Relaxed structures from a DFT study of the gas-phase protolysis CoCp2 + CH3OH → Co(CH3O)Cp + CpH

They can include metastable forms and fragments. Learned potentials proposed many of the starting structures.

A free molecule (6 C, 1 Co, 8 H and 1 O atoms, quartet), relaxed in ωB97X-D3(BJ):
16
pbc="F F F"
Co -0.207 0.591 0.367
C -2.887 -0.569 0.77
H -2.491 -1.549 0.438
H -3.658 -0.255 0.04
H -3.394 -0.725 1.741
O -1.886 0.397 0.888
C 1.933 0.182 0.689
H 2.378 0.151 1.683
C 1.436 -0.936 -0.04
H 1.407 -1.967 0.313
C 0.961 -0.47 -1.295
H 0.5 -1.081 -2.072
C 1.161 0.937 -1.349
H 0.903 1.588 -2.185
C 1.765 1.346 -0.122
H 2.078 2.359 0.134

A free molecule (5 C and 6 H atoms, singlet), relaxed in ωB97X-D3(BJ):
11
pbc="F F F"
C 0.401 -1.144 -0.496
H 0.728 -2.102 -0.907
C 1.057 0.15 -0.759
H 1.937 0.283 -1.393
C 0.396 1.123 -0.099
H 0.638 2.188 -0.095
C -0.757 0.517 0.653
H -1.727 0.943 0.335
H -0.682 0.7 1.741
C -0.653 -0.947 0.322
H -1.338 -1.71 0.698

The products' complex (11 C, 1 Co, 14 H and 1 O atoms, doublet), relaxed in ωB97X-D3(BJ):
27
pbc="F F F"
Co -0.171 -0.467 -0.124
C 0.813 -2.221 0.419
H 0.288 -3.17 0.524
C 1.035 -1.271 1.453
H 0.704 -1.351 2.487
C 1.679 -0.156 0.858
H 1.951 0.771 1.359
C 1.947 -0.454 -0.519
H 2.433 0.212 -1.23
C 1.407 -1.726 -0.791
H 1.388 -2.226 -1.759
C 0.444 2.463 -0.801
H 1.046 2.759 -1.663
C 0.576 2.922 0.456
H 1.318 3.645 0.803
C -0.451 2.279 1.353
H -1.177 3.031 1.714
C -1.161 1.315 0.429
H -2.134 0.878 0.655
C -0.655 1.473 -0.855
H -1.151 1.148 -1.769
C -2.019 -2.369 -1.053
H -2.995 -2.449 -1.569
H -1.26 -2.828 -1.72
H -2.081 -2.997 -0.141
O -1.755 -1.027 -0.766
H -0.019 1.812 2.254
